Relaxed structures: R-3m B13C2(01-12) on R3c BiFeO3(11-20)

3 cells of B13C2(01-12) on 2 of BiFeO3(11-20), with [2-1-10] along [1-10-1]; the film is strained by +1.5% and −1.1% in the plane and −0.4% along its normal. The learned potential PET-MAD placed the film on the substrate, for up to three pairs of terminations. DFT then relaxed up to 6 Å on each side of the interface, with the rest of the substrate held and the rest of the film rigid, and the same atoms of each slab alone.

The interface (117 B, 28 Bi, 18 C, 28 Fe and 84 O atoms), relaxed in r2SCAN+rVV10:
275
Lattice="5.5861 0 0 0.1119 15.76 0 0 0 44.8" pbc="T T F"
O 1.236 6.651 7.18
O 1.292 14.531 7.18
O 1.953 2.045 7.536
O 2.009 9.925 7.536
Bi 2.511 0.028 8.18
O 0.556 4.12 8.183
Bi 2.567 7.908 8.18
O 0.612 12 8.183
Bi 2.807 3.88 8.434
Bi 2.863 11.76 8.434
Fe 0.474 5.918 8.672
Fe 0.53 13.798 8.672
Fe 0.45 2.299 8.796
Fe 0.506 10.179 8.796
O 0.591 0.458 9.107
O 0.647 8.338 9.107
O 2.132 5.901 9.679
O 2.188 13.781 9.679
O 4.46 2.699 9.776
O 4.516 10.579 9.776
O 1.821 2.822 10.102
O 4.902 6.094 10.117
O 1.877 10.702 10.102
O 4.958 13.974 10.117
O 3.373 0.312 10.941
O 3.429 8.192 10.941
Bi 0.006 0.077 11.322
Fe 3.163 2.195 11.302
Fe 3.127 6.19 11.263
Bi 0.062 7.957 11.322
Fe 3.219 10.075 11.302
Fe 3.183 14.07 11.263
Bi 5.613 4.102 11.402
Bi 5.669 11.982 11.402
O 3.432 4.306 11.72
O 3.488 12.186 11.72
O 4.884 2.174 12.425
O 4.94 10.054 12.425
O 1.757 6.551 12.587
O 1.813 14.431 12.587
O 4.549 6.59 12.787
O 4.605 14.471 12.787
O 2.11 2.106 12.934
O 2.166 9.986 12.934
O 0.609 4.245 13.674
O 0.665 12.124 13.674
Bi 2.832 0.027 14.058
Fe 0.333 2.194 14.058
Bi 2.86 3.967 14.058
Fe 0.361 6.134 14.058
Bi 2.888 7.907 14.058
Fe 0.389 10.074 14.058
Bi 2.916 11.847 14.058
Fe 0.417 14.014 14.058
O 0.581 0.304 14.441
O 0.637 8.184 14.441
O 2.138 6.046 15.182
O 2.194 13.926 15.182
O 4.521 2.651 15.329
O 4.577 10.53 15.329
O 1.728 2.651 15.566
O 1.784 10.53 15.566
O 4.931 6.046 15.713
O 4.987 13.926 15.713
O 3.374 0.304 16.453
O 3.43 8.184 16.453
Bi 0.039 0.027 16.837
Fe 3.126 2.194 16.837
Bi 0.067 3.967 16.837
Fe 3.154 6.134 16.837
Bi 0.095 7.907 16.837
Fe 3.182 10.074 16.837
Bi 0.123 11.847 16.837
Fe 3.21 14.014 16.837
O 3.402 4.245 17.221
O 3.458 12.124 17.221
O 4.903 2.106 17.961
O 4.959 9.986 17.961
O 1.756 6.59 18.108
O 1.812 14.471 18.108
O 4.549 6.59 18.345
O 4.605 14.471 18.345
O 2.11 2.106 18.492
O 2.166 9.986 18.492
O 0.609 4.245 19.232
O 0.665 12.124 19.232
Bi 2.832 0.027 19.616
Fe 0.333 2.194 19.616
Bi 2.86 3.967 19.616
Fe 0.361 6.134 19.616
Bi 2.888 7.907 19.616
Fe 0.389 10.074 19.616
Bi 2.916 11.847 19.616
Fe 0.417 14.014 19.616
O 0.581 0.304 20
O 0.637 8.184 20
O 2.138 6.046 20.74
O 2.194 13.926 20.74
O 4.459 2.546 20.797
O 4.668 10.457 21.028
O 1.741 2.61 21.107
O 1.8 10.559 21.063
O 4.926 6.217 21.301
O 4.991 13.865 21.306
O 3.336 8.273 21.948
O 3.415 0.24 22.027
Bi 5.602 4.013 22.141
Bi 5.6 8.118 22.229
Bi 5.613 12.033 22.308
Fe 3.083 6.157 22.415
Bi 5.583 0.114 22.454
Fe 3.089 2.26 22.5
Fe 2.997 10.148 22.486
Fe 3.106 14.066 22.499
O 3.439 4.293 22.613
O 3.465 12.13 22.714
O 4.926 2.06 23.45
O 1.622 6.776 23.485
O 1.804 14.302 23.809
O 1.702 9.743 23.901
O 2.127 1.952 24.038
O 4.418 6.84 23.968
O 4.335 9.761 24.078
O 4.706 14.701 24.151
O 0.641 4.25 24.279
Fe 0.386 5.998 24.654
O 5.562 12.136 24.747
Fe 0.54 2.466 24.895
Fe 0.368 10.193 25.117
Fe 0.508 13.885 25.124
Bi 3.247 8.212 25.155
Bi 3.378 11.942 25.608
Bi 3.155 0.292 25.669
O 0.98 0.838 26.114
Bi 3.181 4.472 26.156
O 1.312 6.101 26.207
O 5.173 8.757 26.319
O 5.036 3.237 26.4
O 1.441 11.014 26.406
O 2.742 13.922 26.464
B 1.02 1.45 27.425
B 1.081 6.717 27.433
B 1.147 11.887 27.484
B 0.124 2.976 27.626
B 0.154 8.288 27.553
B 0.307 13.473 27.642
B 1.889 3.042 27.684
B 2.021 13.511 27.665
C 3.802 0.813 27.913
B 1.835 8.214 27.854
C 3.886 11.371 27.851
C 3.816 6.014 27.978
B 2.458 1.528 28.43
B 5.164 1.489 28.434
B 5.181 6.766 28.376
B 5.244 12.024 28.409
B 2.5 6.758 28.484
B 2.553 12.026 28.518
B 3.825 10.198 28.692
B 1 4.043 28.841
B 1.118 14.546 28.81
B 3.914 15.42 28.767
B 1.02 0.532 28.927
B 3.828 4.899 28.89
B 1.042 9.318 28.85
B 1.018 5.796 28.955
B 1.081 11.05 29.015
B 5.146 3.041 29.336
B 5.163 8.332 29.293
B 5.248 13.576 29.304
B 2.44 3.045 29.366
B 2.507 8.316 29.395
B 2.553 13.569 29.372
C 3.837 9.144 29.712
C 3.903 14.345 29.737
C 3.794 3.778 29.79
B 0.09 1.514 30.145
B 0.119 6.812 30.113
B 1.912 1.516 30.156
B 1.932 6.789 30.186
B 0.159 12.06 30.162
B 1.982 12.062 30.182
B 0.998 3.087 30.372
B 1.024 8.351 30.382
B 1.094 13.617 30.368
B 3.819 4.566 31.203
B 3.858 9.845 31.183
B 3.9 15.072 31.189
B 2.883 0.882 31.407
B 4.697 0.885 31.411
B 2.921 6.136 31.417
B 4.721 6.14 31.405
B 2.965 11.395 31.431
B 4.763 11.401 31.407
C 1.022 3.887 31.771
C 1.055 9.143 31.773
C 1.097 14.399 31.772
B 2.378 4.617 32.221
B 5.255 4.619 32.219
B 2.416 9.87 32.221
B 5.293 9.873 32.219
B 2.453 15.123 32.221
B 5.33 15.126 32.219
B 3.784 1.876 32.617
B 3.821 7.129 32.617
B 3.858 12.383 32.617
B 0.999 2.762 32.674
B 3.822 3.642 32.741
B 1.036 8.015 32.674
B 3.859 8.895 32.741
B 1.073 13.268 32.674
B 3.896 14.148 32.741
B 2.352 0.892 33.145
B 5.227 0.901 33.143
B 2.389 6.146 33.145
B 5.264 6.154 33.143
B 2.427 11.399 33.145
B 5.302 11.407 33.143
C 0.996 1.634 33.573
C 1.033 6.888 33.573
C 1.071 12.141 33.573
B 2.913 4.632 33.947
B 4.721 4.636 33.943
B 2.95 9.885 33.947
B 4.759 9.889 33.943
B 2.987 15.139 33.947
B 4.796 15.143 33.943
B 3.79 0.932 34.157
B 3.828 6.185 34.157
B 3.865 11.438 34.157
B 1.01 2.404 34.977
B 1.047 7.657 34.977
B 1.084 12.911 34.977
B 0.125 3.981 35.2
B 1.908 3.978 35.2
B 0.163 9.234 35.2
B 1.945 9.231 35.2
B 0.2 14.488 35.2
B 1.982 14.485 35.2
C 3.804 1.741 35.536
C 3.841 6.994 35.536
C 3.878 12.248 35.536
B 2.468 2.441 35.958
B 5.138 2.444 35.96
B 2.506 7.694 35.958
B 5.175 7.698 35.96
B 2.543 12.947 35.958
B 5.213 12.951 35.96
B 1.02 4.979 36.434
B 1.058 10.232 36.434
B 1.095 15.486 36.434
B 1.005 1.418 36.488
B 1.042 6.672 36.488
B 1.08 11.925 36.488
B 3.778 0.733 36.567
B 3.815 5.986 36.567
B 3.852 11.239 36.567
B 2.48 3.996 36.938
B 5.135 4.001 36.94
B 2.517 9.249 36.938
B 5.172 9.254 36.94
B 2.555 14.502 36.938
B 5.21 14.508 36.94
C 3.805 4.708 37.158
C 3.842 9.961 37.158
C 3.88 15.215 37.158
B 0.204 2.523 37.562
B 1.819 2.518 37.561
B 0.241 7.776 37.562
B 1.857 7.771 37.561
B 0.278 13.03 37.562
B 1.894 13.024 37.561
B 1.015 3.912 37.802
B 1.052 9.165 37.802
B 1.09 14.418 37.802

The strained slab of R-3m B13C2(01-12) alone (117 B and 18 C atoms), relaxed in r2SCAN+rVV10:
135
Lattice="5.5861 0 0 0.1119 15.76 0 0 0 24" pbc="T T F"
B 1.02 1.72 6.834
B 1.058 6.974 6.834
B 1.095 12.227 6.834
B 0.228 3.106 7.057
B 1.821 3.099 7.059
B 0.265 8.359 7.057
B 1.859 8.353 7.059
B 0.302 13.612 7.057
B 1.896 13.606 7.059
C 3.816 0.909 7.45
C 3.854 6.162 7.45
C 3.891 11.416 7.45
B 2.482 1.619 7.704
B 5.146 1.628 7.706
B 2.519 6.873 7.704
B 5.183 6.881 7.706
B 2.556 12.126 7.704
B 5.221 12.135 7.706
B 3.851 4.834 8.011
B 3.888 10.087 8.011
B 3.925 15.341 8.011
B 1.014 0.644 8.218
B 1.033 4.199 8.173
B 1.052 5.897 8.218
B 1.07 9.452 8.173
B 1.089 11.151 8.218
B 1.108 14.706 8.173
B 2.49 3.204 8.665
B 5.152 3.21 8.664
B 2.527 8.457 8.665
B 5.189 8.464 8.664
B 2.565 13.71 8.665
B 5.226 13.717 8.664
C 3.819 3.911 9.132
C 3.856 9.164 9.132
C 3.894 14.418 9.132
B 0.113 1.636 9.462
B 1.924 1.632 9.459
B 0.15 6.89 9.462
B 1.961 6.885 9.459
B 0.188 12.143 9.462
B 1.998 12.139 9.459
B 1.03 3.217 9.681
B 1.067 8.47 9.681
B 1.104 13.724 9.681
B 3.833 4.681 10.535
B 3.871 9.934 10.535
B 3.908 15.187 10.535
B 2.895 0.983 10.731
B 4.712 0.984 10.728
B 2.933 6.236 10.731
B 4.75 6.237 10.728
B 2.97 11.489 10.731
B 4.787 11.491 10.728
C 1.041 3.98 11.089
C 1.078 9.233 11.089
C 1.116 14.486 11.089
B 2.395 4.716 11.544
B 5.272 4.719 11.542
B 2.433 9.97 11.544
B 5.309 9.972 11.542
B 2.47 15.223 11.544
B 5.347 15.226 11.542
B 3.801 1.976 11.939
B 3.838 7.229 11.939
B 3.875 12.482 11.939
B 1.015 2.861 11.996
B 1.053 8.115 11.996
B 1.09 13.368 11.996
B 3.838 3.741 12.063
B 3.876 8.995 12.063
B 3.913 14.248 12.063
B 2.369 0.992 12.468
B 5.244 1 12.465
B 2.406 6.245 12.468
B 5.281 6.254 12.465
B 2.444 11.499 12.468
B 5.319 11.507 12.465
C 1.013 1.734 12.895
C 1.05 6.987 12.895
C 1.087 12.241 12.895
B 2.929 4.731 13.269
B 4.738 4.736 13.265
B 2.967 9.985 13.269
B 4.776 9.989 13.265
B 3.004 15.238 13.269
B 4.813 15.242 13.265
B 3.807 1.031 13.479
B 3.845 6.285 13.479
B 3.882 11.538 13.479
B 1.026 2.503 14.299
B 1.064 7.757 14.299
B 1.101 13.01 14.299
B 0.142 4.081 14.523
B 1.925 4.077 14.522
B 0.18 9.334 14.523
B 1.962 9.331 14.522
B 0.217 14.587 14.523
B 1.999 14.584 14.522
C 3.821 1.84 14.858
C 3.858 7.094 14.858
C 3.895 12.347 14.858
B 2.485 2.54 15.28
B 5.155 2.544 15.282
B 2.523 7.793 15.28
B 5.192 7.797 15.282
B 2.56 13.047 15.28
B 5.23 13.05 15.282
B 1.022 1.518 15.81
B 1.037 5.079 15.756
B 1.059 6.771 15.81
B 1.075 10.332 15.756
B 1.097 12.025 15.81
B 1.112 15.585 15.756
B 3.795 0.832 15.89
B 3.832 6.086 15.89
B 3.869 11.339 15.89
B 2.497 4.095 16.26
B 5.152 4.101 16.262
B 2.534 9.349 16.26
B 5.189 9.354 16.262
B 2.572 14.602 16.26
B 5.227 14.607 16.262
C 3.822 4.808 16.48
C 3.859 10.061 16.48
C 3.897 15.314 16.48
B 0.221 2.623 16.884
B 1.836 2.617 16.883
B 0.258 7.876 16.884
B 1.874 7.871 16.883
B 0.295 13.129 16.884
B 1.911 13.124 16.883
B 1.032 4.011 17.125
B 1.069 9.265 17.125
B 1.107 14.518 17.125

The interface (117 B, 28 Bi, 18 C, 28 Fe and 84 O atoms), relaxed in r2SCAN+rVV10:
275
Lattice="5.5861 0 0 0.1119 15.76 0 0 0 44.8" pbc="T T F"
O 4.912 6.392 7.281
O 4.968 14.272 7.281
O 4.063 2.025 7.451
O 4.119 9.905 7.451
O 0.681 3.94 7.925
O 0.737 11.82 7.925
Bi 3.659 0.005 8.165
Bi 3.715 7.885 8.165
Bi 2.898 3.822 8.397
Bi 2.954 11.702 8.397
Fe 0.043 2.312 8.593
Fe 0.363 5.732 8.597
Fe 0.099 10.192 8.593
Fe 0.419 13.612 8.597
O 0.051 0.487 8.937
O 0.107 8.367 8.937
O 2.006 5.811 9.528
O 2.062 13.691 9.528
O 1.801 2.571 9.812
O 1.857 10.45 9.812
O 4.423 2.894 9.927
O 4.479 10.774 9.927
O 4.821 5.988 10.142
O 4.877 13.868 10.142
O 3.378 0.286 10.823
O 3.434 8.166 10.823
Fe 3.067 2.179 11.221
Fe 3.048 6.154 11.155
Fe 3.123 10.059 11.221
Fe 3.104 14.034 11.155
Bi 5.575 0.065 11.263
Bi 5.631 7.945 11.263
Bi 5.564 4.093 11.397
Bi 5.62 11.973 11.397
O 3.353 4.306 11.723
O 3.409 12.186 11.723
O 4.871 2.115 12.405
O 4.927 9.995 12.405
O 1.758 6.572 12.522
O 1.814 14.452 12.522
O 4.549 6.59 12.749
O 4.605 14.471 12.749
O 2.11 2.106 12.895
O 2.166 9.986 12.895
O 0.609 4.245 13.636
O 0.665 12.124 13.636
Bi 2.832 0.027 14.02
Fe 0.333 2.194 14.02
Bi 2.86 3.967 14.02
Fe 0.361 6.134 14.02
Bi 2.888 7.907 14.02
Fe 0.389 10.074 14.02
Bi 2.916 11.847 14.02
Fe 0.417 14.014 14.02
O 0.581 0.304 14.403
O 0.637 8.184 14.403
O 2.138 6.046 15.144
O 2.194 13.926 15.144
O 4.521 2.651 15.291
O 4.577 10.53 15.291
O 1.728 2.651 15.528
O 1.784 10.53 15.528
O 4.931 6.046 15.675
O 4.987 13.926 15.675
O 3.374 0.304 16.415
O 3.43 8.184 16.415
Bi 0.039 0.027 16.799
Fe 3.126 2.194 16.799
Bi 0.067 3.967 16.799
Fe 3.154 6.134 16.799
Bi 0.095 7.907 16.799
Fe 3.182 10.074 16.799
Bi 0.123 11.847 16.799
Fe 3.21 14.014 16.799
O 3.402 4.245 17.183
O 3.458 12.124 17.183
O 4.903 2.106 17.923
O 4.959 9.986 17.923
O 1.756 6.59 18.07
O 1.812 14.471 18.07
O 4.549 6.59 18.307
O 4.605 14.471 18.307
O 2.11 2.106 18.453
O 2.166 9.986 18.453
O 0.609 4.245 19.194
O 0.665 12.124 19.194
Bi 2.832 0.027 19.578
Fe 0.333 2.194 19.578
Bi 2.86 3.967 19.578
Fe 0.361 6.134 19.578
Bi 2.888 7.907 19.578
Fe 0.389 10.074 19.578
Bi 2.916 11.847 19.578
Fe 0.417 14.014 19.578
O 0.581 0.304 19.962
O 0.637 8.184 19.962
O 2.138 6.046 20.702
O 2.194 13.926 20.702
O 4.494 2.635 20.788
O 4.684 10.479 21.012
O 1.693 2.653 21.087
O 1.801 10.592 21.092
O 4.903 6.147 21.201
O 4.957 13.738 21.193
O 3.377 8.233 21.93
O 3.289 0.306 21.983
Bi 5.593 3.995 22.246
Bi 5.554 8.031 22.228
Bi 5.607 12.024 22.319
Bi 5.465 0.152 22.377
Fe 3.039 2.289 22.427
Fe 3.096 6.161 22.371
Fe 3.044 10.14 22.501
Fe 3.057 13.97 22.466
O 3.404 4.297 22.568
O 3.468 12.032 22.82
O 4.849 2.183 23.343
O 1.511 14.055 23.457
O 1.862 6.469 23.819
O 4.567 6.686 23.814
O 4.436 14.382 23.791
O 4.623 9.565 23.901
O 2.136 2.284 24.095
O 1.941 9.821 24.054
O 0.542 4.17 24.712
O 0.534 0.458 24.838
Fe 0.368 6.052 24.941
Fe 0.33 14.392 24.893
Fe 0.382 2.334 24.994
Fe 0.447 9.727 25.128
Bi 3.255 8.099 25.205
Bi 2.896 0.537 25.402
Bi 2.914 4.471 25.36
Bi 3.204 12.04 25.786
O 0.789 7.956 25.872
O 1.074 13.135 25.998
O 3.795 2.577 26.253
O 4.97 10.687 26.344
O 4.675 5.59 26.353
O 4.726 15.384 26.957
B 0.884 7.387 27.206
B 0.845 1.996 27.253
B 0.942 12.668 27.313
B 1.717 5.785 27.384
B 1.739 0.541 27.488
B 5.529 5.858 27.457
B 0.095 11.107 27.506
B 1.818 11.101 27.543
B 0.011 0.49 27.608
C 3.714 2.652 27.705
C 3.708 8.024 27.698
C 3.732 13.252 27.897
B 4.028 14.728 28.031
B 2.328 2.025 28.242
B 2.37 7.285 28.153
B 5.059 2.021 28.324
B 5.058 7.371 28.264
B 2.42 12.575 28.325
B 5.1 12.592 28.323
B 3.731 3.923 28.497
B 3.728 9.184 28.541
B 0.885 4.786 28.594
B 0.898 3.047 28.698
B 0.948 8.293 28.719
B 0.986 10.031 28.653
B 1.073 15.285 28.749
B 0.973 13.573 28.8
B 2.353 5.747 29.068
B 2.402 0.483 29.151
B 5.055 5.792 29.152
B 2.418 10.998 29.184
B 5.128 11.014 29.168
B 5.114 0.525 29.276
C 3.711 4.972 29.492
C 3.779 10.245 29.539
C 3.874 15.46 29.459
B 0.064 7.305 29.94
B 1.872 7.283 29.916
B 0.056 2.055 29.988
B 1.875 2.057 29.957
B 0.088 12.53 29.977
B 1.893 12.534 30.036
B 0.936 5.73 30.142
B 0.977 0.509 30.219
B 0.983 10.954 30.188
B 3.829 14.763 30.918
B 3.744 4.26 30.971
B 3.78 9.502 30.976
B 2.848 2.71 31.196
B 4.644 2.716 31.222
B 2.864 7.946 31.18
B 4.662 7.95 31.213
B 2.907 13.205 31.197
B 4.728 13.217 31.225
C 0.957 4.954 31.552
C 0.991 10.192 31.578
C 1.042 15.445 31.593
B 2.314 4.22 32.006
B 5.191 4.222 32.009
B 2.352 9.473 32.006
B 5.228 9.475 32.009
B 2.389 14.726 32.006
B 5.266 14.729 32.009
B 3.748 1.709 32.404
B 3.786 6.963 32.404
B 3.823 12.216 32.404
B 0.947 0.824 32.461
B 3.748 5.197 32.528
B 0.985 6.077 32.461
B 3.785 10.451 32.528
B 1.022 11.33 32.461
B 3.822 15.704 32.528
B 2.305 2.685 32.93
B 5.18 2.693 32.932
B 2.342 7.938 32.93
B 5.218 7.946 32.932
B 2.38 13.191 32.93
B 5.255 13.2 32.932
C 0.95 1.951 33.36
C 0.987 7.204 33.36
C 1.025 12.458 33.36
B 2.848 4.203 33.73
B 4.657 4.207 33.734
B 2.885 9.456 33.73
B 4.694 9.46 33.734
B 2.923 14.709 33.73
B 4.732 14.714 33.734
B 3.742 2.654 33.944
B 3.779 7.907 33.944
B 3.816 13.161 33.944
B 0.936 1.182 34.764
B 0.974 6.435 34.764
B 1.011 11.688 34.764
B 0.076 4.861 34.987
B 1.858 4.858 34.987
B 0.113 10.114 34.987
B 1.895 10.111 34.987
B 0.15 15.368 34.987
B 1.933 15.364 34.987
C 3.728 1.845 35.323
C 3.766 7.098 35.323
C 3.803 12.351 35.323
B 2.394 1.141 35.747
B 5.064 1.145 35.745
B 2.431 6.394 35.747
B 5.101 6.398 35.745
B 2.469 11.648 35.747
B 5.138 11.652 35.745
B 0.963 3.86 36.221
B 1 9.113 36.221
B 1.038 14.367 36.221
B 0.941 2.167 36.275
B 0.978 7.42 36.275
B 1.016 12.674 36.275
B 3.754 2.853 36.354
B 3.792 8.106 36.354
B 3.829 13.36 36.354
B 2.434 4.838 36.727
B 5.089 4.843 36.725
B 2.472 10.091 36.727
B 5.127 10.096 36.725
B 2.509 15.345 36.727
B 5.164 15.35 36.725
C 3.764 4.131 36.945
C 3.802 9.384 36.945
C 3.839 14.637 36.945
B 0.127 1.068 37.348
B 1.742 1.063 37.349
B 0.164 6.321 37.348
B 1.779 6.316 37.349
B 0.201 11.574 37.348
B 1.817 11.569 37.349
B 0.968 4.927 37.59
B 1.006 10.181 37.59
B 1.043 15.434 37.59

The interface (117 B, 28 Bi, 18 C, 28 Fe and 84 O atoms), relaxed in r2SCAN+rVV10:
275
Lattice="5.5861 0 0 0.1119 15.76 0 0 0 44.8" pbc="T T F"
O 1.522 2.334 7.293
O 1.578 10.214 7.293
O 3.666 6.381 7.452
O 3.722 14.261 7.452
O 0.535 4.787 7.768
O 0.591 12.667 7.768
Bi 2.455 4.112 8.14
Bi 2.511 11.992 8.14
Fe 5.257 6.23 8.354
Fe 5.313 14.11 8.354
Bi 2.62 0.006 8.583
O 0.269 0.144 8.574
Fe 0.297 2.053 8.58
Bi 2.676 7.886 8.583
O 0.325 8.024 8.574
Fe 0.353 9.933 8.58
O 4.515 2.692 9.618
O 4.571 10.572 9.618
O 2.014 6.145 9.717
O 2.07 14.025 9.717
O 1.663 2.657 9.943
O 1.719 10.537 9.943
O 4.798 6.052 10.182
O 4.854 13.932 10.182
O 3.372 0.372 10.819
O 3.428 8.252 10.819
Fe 3.112 2.246 11.17
Bi 0.065 3.957 11.198
Fe 3.115 6.069 11.225
Bi 0.062 7.845 11.237
Fe 3.168 10.126 11.17
Bi 0.121 11.837 11.198
Fe 3.171 13.949 11.225
Bi 0.118 15.725 11.237
O 3.373 4.194 11.587
O 3.429 12.075 11.587
O 4.91 2.113 12.318
O 4.966 9.993 12.318
O 1.757 6.564 12.52
O 1.813 14.444 12.52
O 4.549 6.59 12.701
O 4.605 14.471 12.701
O 2.11 2.106 12.848
O 2.166 9.986 12.848
O 0.609 4.245 13.589
O 0.665 12.124 13.589
Bi 2.832 0.027 13.972
Fe 0.333 2.194 13.972
Bi 2.86 3.967 13.972
Fe 0.361 6.134 13.972
Bi 2.888 7.907 13.972
Fe 0.389 10.074 13.972
Bi 2.916 11.847 13.972
Fe 0.417 14.014 13.972
O 0.581 0.304 14.356
O 0.637 8.184 14.356
O 2.138 6.046 15.097
O 2.194 13.926 15.097
O 4.521 2.651 15.243
O 4.577 10.53 15.243
O 1.728 2.651 15.48
O 1.784 10.53 15.48
O 4.931 6.046 15.627
O 4.987 13.926 15.627
O 3.374 0.304 16.368
O 3.43 8.184 16.368
Bi 0.039 0.027 16.752
Fe 3.126 2.194 16.752
Bi 0.067 3.967 16.752
Fe 3.154 6.134 16.752
Bi 0.095 7.907 16.752
Fe 3.182 10.074 16.752
Bi 0.123 11.847 16.752
Fe 3.21 14.014 16.752
O 3.402 4.245 17.135
O 3.458 12.124 17.135
O 4.903 2.106 17.876
O 4.959 9.986 17.876
O 1.756 6.59 18.022
O 1.812 14.471 18.022
O 4.549 6.59 18.259
O 4.605 14.471 18.259
O 2.11 2.106 18.406
O 2.166 9.986 18.406
O 0.609 4.245 19.147
O 0.665 12.124 19.147
Bi 2.832 0.027 19.53
Fe 0.333 2.194 19.53
Bi 2.86 3.967 19.53
Fe 0.361 6.134 19.53
Bi 2.888 7.907 19.53
Fe 0.389 10.074 19.53
Bi 2.916 11.847 19.53
Fe 0.417 14.014 19.53
O 0.581 0.304 19.914
O 0.637 8.184 19.914
O 2.138 6.046 20.655
O 4.505 10.47 20.675
O 2.194 13.926 20.655
O 4.53 2.642 20.82
O 1.787 10.498 21.014
O 1.719 2.679 21.054
O 4.921 14.097 21.136
O 4.942 6.037 21.227
O 3.29 0.419 21.906
O 3.521 8.17 21.886
Bi 5.628 12.046 21.962
Bi 5.497 0.222 22.238
Bi 5.546 4.075 22.26
Fe 3.124 6.211 22.346
Bi 0.121 8.018 22.27
Fe 3.204 10.176 22.307
Fe 3.003 2.282 22.426
Fe 3.151 14.091 22.396
O 3.491 12.182 22.516
O 3.371 4.326 22.625
O 5.014 9.986 23.243
O 4.717 2.162 23.519
O 1.764 14.743 23.542
O 4.591 14.605 23.769
O 1.972 6.733 23.873
O 2.202 9.72 23.857
O 4.717 6.896 23.991
O 0.767 12.281 24.099
O 1.927 2.123 24.181
Fe 0.696 10.489 24.525
O 0.406 4.477 24.638
Fe 0.504 13.993 24.697
Fe 0.132 2.449 25.077
Fe 0.486 6.27 25.192
Bi 3.164 8.094 25.169
Bi 2.701 0.332 25.423
Bi 2.656 4.083 25.397
O 0.389 0.571 25.835
Bi 3.549 12.46 25.933
O 5.274 10.923 25.996
O 1.06 8.118 26.102
O 1.773 13.951 26.227
O 2.949 6.147 26.319
O 4.364 2.97 26.353
B 0.08 0.025 27.153
B 5.509 10.355 27.24
B 0.211 5.308 27.264
B 4.95 3.729 27.418
B 0.763 8.764 27.361
B 1.042 14.238 27.44
B 4.873 14.176 27.404
B 1.132 3.847 27.451
C 2.801 0.65 27.739
B 4.619 8.839 27.666
C 3.006 6.107 27.757
C 2.835 11.148 27.827
B 1.465 10.348 28.106
B 4.304 15.733 28.148
B 4.326 5.284 28.225
B 1.657 5.362 28.296
B 3.504 7.615 28.279
B 4.179 10.439 28.337
B 1.58 15.723 28.261
B 2.864 1.857 28.521
B 0.2 2.736 28.635
B 0.157 13.166 28.604
B 0.067 0.97 28.685
B 5.665 11.392 28.697
B 2.852 12.302 28.701
B 0.153 6.213 28.771
B 0.067 7.895 28.757
B 1.634 3.74 29.147
B 4.317 3.703 29.115
B 1.528 8.848 29.093
B 1.596 14.177 29.136
B 4.314 14.191 29.105
B 4.203 8.939 29.322
C 2.966 2.925 29.511
C 2.861 8.148 29.618
C 2.966 13.454 29.557
B 4.822 5.205 29.948
B 1.04 10.403 29.898
B 1.069 15.718 29.94
B 4.834 15.73 29.908
B 1.064 5.232 29.978
B 4.817 10.486 30.019
B 0.157 14.146 30.145
B 0.159 3.672 30.157
B 0.128 8.878 30.221
B 2.893 2.188 30.97
B 2.897 7.409 30.988
B 2.944 12.694 30.99
B 1.952 0.615 31.193
B 3.774 0.613 31.188
B 2.005 5.867 31.221
B 3.827 5.869 31.201
B 2.027 11.117 31.188
B 3.84 11.132 31.227
C 0.09 2.867 31.564
C 0.126 8.105 31.599
C 0.15 13.376 31.561
B 1.438 2.134 32.015
B 4.315 2.137 32.017
B 1.475 7.388 32.015
B 4.352 7.39 32.017
B 1.512 12.641 32.015
B 4.389 12.643 32.017
B 2.909 4.878 32.413
B 2.946 10.131 32.413
B 2.984 15.384 32.413
B 2.871 3.112 32.537
B 0.108 3.992 32.47
B 2.909 8.365 32.537
B 0.145 9.245 32.47
B 2.946 13.619 32.537
B 0.183 14.498 32.47
B 1.428 0.6 32.939
B 4.304 0.608 32.941
B 1.466 5.853 32.939
B 4.341 5.861 32.941
B 1.503 11.106 32.939
B 4.378 11.114 32.941
C 0.111 5.119 33.369
C 0.148 10.373 33.369
C 0.185 15.626 33.369
B 1.972 2.118 33.739
B 3.78 2.122 33.743
B 2.009 7.371 33.739
B 3.818 7.375 33.743
B 2.046 12.624 33.739
B 3.855 12.628 33.743
B 2.865 0.569 33.953
B 2.902 5.822 33.953
B 2.94 11.075 33.953
B 0.097 4.35 34.773
B 0.135 9.603 34.773
B 0.172 14.857 34.773
B 0.981 2.772 34.996
B 4.785 2.776 34.996
B 1.019 8.026 34.996
B 4.823 8.029 34.996
B 1.056 13.279 34.996
B 4.86 13.282 34.996
C 2.889 5.013 35.332
C 2.926 10.266 35.332
C 2.964 15.52 35.332
B 1.555 4.309 35.756
B 4.225 4.313 35.754
B 1.592 9.563 35.756
B 4.262 9.566 35.754
B 1.629 14.816 35.756
B 4.299 14.82 35.754
B 0.086 1.775 36.23
B 0.124 7.028 36.23
B 0.161 12.281 36.23
B 0.064 0.082 36.284
B 0.102 5.335 36.284
B 0.139 10.589 36.284
B 2.878 0.768 36.363
B 2.915 6.021 36.363
B 2.953 11.274 36.363
B 1.558 2.753 36.736
B 4.213 2.758 36.733
B 1.595 8.006 36.736
B 4.25 8.011 36.733
B 1.633 13.259 36.736
B 4.287 13.265 36.733
C 2.888 2.046 36.954
C 2.925 7.299 36.954
C 2.963 12.552 36.954
B 0.903 4.231 37.358
B 4.873 4.236 37.357
B 0.94 9.484 37.358
B 4.911 9.489 37.357
B 0.978 14.737 37.358
B 4.948 14.743 37.357
B 0.092 2.842 37.598
B 0.129 8.095 37.598
B 0.166 13.349 37.598
